Relaxed structures from a DFT study of the aqueous cleavage of the Zr-N bond of ZrF3-NHZr(OH)3 (a cluster model of the oxidised surface of a nitride of Zr) by OH⁻; 3 further explicit waters, hydrolysis

They can include metastable forms and fragments. Learned potentials proposed many of the starting structures.

The reactants' complex (3 F, 11 H, 1 N, 7 O and 2 Zr atoms, charge -1, singlet), relaxed in B3LYP-D4 in a continuum of water:
24
pbc="F F F"
O 0.563 -1.818 1.411
Zr 0.945 0.208 1.393
O 2.565 0.428 2.519
O -0.832 0.496 2.384
N 1.47 -0.184 -0.758
Zr -0.229 -0.389 -2.306
F -1.885 -0.285 -3.438
F 0.702 -1.821 -3.332
F 0.799 1.053 -3.294
O -2.781 0.114 0.473
O 0.671 2.112 0.544
O -1.107 1.426 -1.238
O -1.064 -1.613 -0.91
H 1.225 -2.45 1.092
H 2.905 -0.195 3.177
H -1.022 -0.095 3.129
H 1.997 -1.063 -0.796
H -2.348 -0.632 -0.004
H 0.357 2.8 1.149
H -0.439 1.834 -0.595
H -1.847 1.122 -0.651
H -2.164 0.272 1.23
H 2.113 0.54 -1.095
H -0.593 -1.86 -0.085

The products' complex (3 F, 11 H, 1 N, 7 O and 2 Zr atoms, charge -1, singlet), relaxed in B3LYP-D4 in a continuum of water:
24
pbc="F F F"
O -1.721 -1.558 -0.325
Zr 0.327 -1.982 -0.259
O 0.525 -1.539 1.683
O 0.717 -0.59 -1.607
N 2.712 -2.335 -0.198
Zr -0.876 2.591 0.56
F -2.346 3.049 1.898
F -1.875 3.64 -0.848
F -0.262 1.078 1.778
O 0.534 1.994 -0.843
O 0.222 -3.94 -0.702
O -2.316 0.944 -0.169
O 0.296 4.081 1.266
H -2.336 -2.073 0.217
H 0.272 -0.614 1.889
H -2.085 -0.051 -0.227
H 3.221 -1.481 0.049
H 2.988 -3.046 0.486
H 0.315 -4.313 -1.591
H -2.854 1.151 -0.948
H 0.667 0.375 -1.36
H 0.755 2.551 -1.603
H 3.086 -2.643 -1.1
H 0.035 4.711 1.952
